Relaxed structures: Im-3m W(110) on Pnma Ir2Si(001)

6 cells of W(110) on 2 of Ir2Si(001), with [1-1-1] along [100]; the film is strained by +2.8% and −3.8% in the plane and +0.5% along its normal. The learned potential PET-MAD placed the film on the substrate, for up to three pairs of terminations. DFT then relaxed up to 6 Å on each side of the interface, with the rest of the substrate held and the rest of the film rigid, and the same atoms of each slab alone.

The interface (Ir32Si16W36), relaxed in r2SCAN+rVV10:
84
Lattice="0 5.2647 0 -7.9528 0 0 0 0 40.32" pbc="T T F"
Ir -6.955 1.65 6.667
Ir -2.979 1.65 6.667
Si -6.957 4.06 6.818
Si -2.98 4.06 6.818
Ir -4.966 0.075 7.428
Ir -0.99 0.075 7.428
Ir -4.97 2.783 8.157
Ir -0.993 2.783 8.157
Si -6.959 1.564 9.004
Si -2.983 1.564 9.004
Ir -6.957 4.396 9.237
Ir -2.981 4.396 9.237
Ir -4.97 0.846 10.277
Ir -0.994 0.846 10.277
Si -4.97 3.698 10.509
Si -0.993 3.698 10.509
Ir -6.957 2.497 11.294
Ir -2.981 2.497 11.294
Ir -6.959 5.14 12.014
Ir -2.982 5.14 12.014
Si -4.971 1.083 12.775
Si -0.994 1.083 12.775
Ir -4.971 3.479 12.984
Ir -0.994 3.479 12.984
Ir -6.959 1.786 14.112
Ir -2.982 1.786 14.112
Si -6.959 4.181 14.32
Si -2.982 4.181 14.32
Ir -4.971 0.125 15.082
Ir -0.994 0.125 15.082
Ir -4.991 2.749 15.816
Ir -0.976 2.736 15.807
Si -2.966 1.551 16.628
Si -6.963 1.567 16.691
Ir -6.957 4.441 16.792
Ir -2.985 4.41 16.778
Ir -4.92 0.882 17.932
Ir -1.02 0.803 17.996
Si -0.957 3.677 17.994
Si -5.014 3.757 18.05
Ir -2.967 2.609 18.901
Ir -6.977 2.543 18.956
Ir -3.033 0.04 19.852
Si -4.835 1.377 20.35
Si -1.197 1.496 20.371
Ir -0.959 3.869 20.43
Ir -6.959 0.37 20.478
Ir -5.023 3.692 20.477
W -3.145 3.72 22.462
W -0.493 0.185 22.633
W -3.146 1.072 22.573
W -5.841 1.98 22.621
W -0.508 2.788 22.652
W -5.812 4.61 22.683
W -4.458 0.205 24.824
W -1.842 1.938 24.826
W -4.471 2.836 24.823
W -1.837 4.563 24.829
W -7.127 1.065 24.876
W -7.136 3.698 24.865
W -0.51 0.186 27.085
W -3.151 1.065 27.083
W -5.796 1.94 27.083
W -0.507 2.82 27.092
W -3.153 3.695 27.072
W -5.798 4.574 27.09
W -4.477 0.186 29.331
W -7.128 1.063 29.331
W -1.827 1.941 29.331
W -4.477 2.818 29.331
W -7.128 3.696 29.331
W -1.827 4.573 29.331
W -0.498 0.187 31.568
W -3.149 1.065 31.568
W -5.8 1.942 31.568
W -0.498 2.819 31.568
W -3.149 3.697 31.568
W -5.8 4.574 31.568
W -4.471 0.187 33.725
W -7.122 1.065 33.725
W -1.82 1.942 33.725
W -4.471 2.82 33.725
W -7.122 3.697 33.725
W -1.82 4.575 33.725

The strained slab of Im-3m W(110) alone (W36), relaxed in r2SCAN+rVV10:
36
Lattice="0 5.2647 0 -7.9528 0 0 0 0 25.6" pbc="T T F"
W -0.505 0.186 7.239
W -3.156 1.063 7.239
W -5.807 1.941 7.239
W -0.505 2.819 7.239
W -3.156 3.696 7.239
W -5.807 4.573 7.239
W -4.482 0.185 9.418
W -7.133 1.063 9.418
W -1.831 1.94 9.418
W -4.482 2.818 9.418
W -7.133 3.695 9.418
W -1.831 4.573 9.418
W -0.506 0.185 11.679
W -3.157 1.062 11.679
W -5.808 1.94 11.679
W -0.506 2.817 11.679
W -3.157 3.695 11.679
W -5.808 4.572 11.679
W -4.483 0.185 13.923
W -7.134 1.062 13.923
W -1.832 1.94 13.923
W -4.483 2.817 13.923
W -7.134 3.695 13.923
W -1.832 4.572 13.923
W -0.504 0.186 16.16
W -3.155 1.063 16.16
W -5.806 1.941 16.16
W -0.504 2.818 16.16
W -3.155 3.696 16.16
W -5.806 4.573 16.16
W -4.477 0.186 18.317
W -7.128 1.064 18.317
W -1.826 1.941 18.317
W -4.477 2.819 18.317
W -7.128 3.696 18.317
W -1.826 4.574 18.317
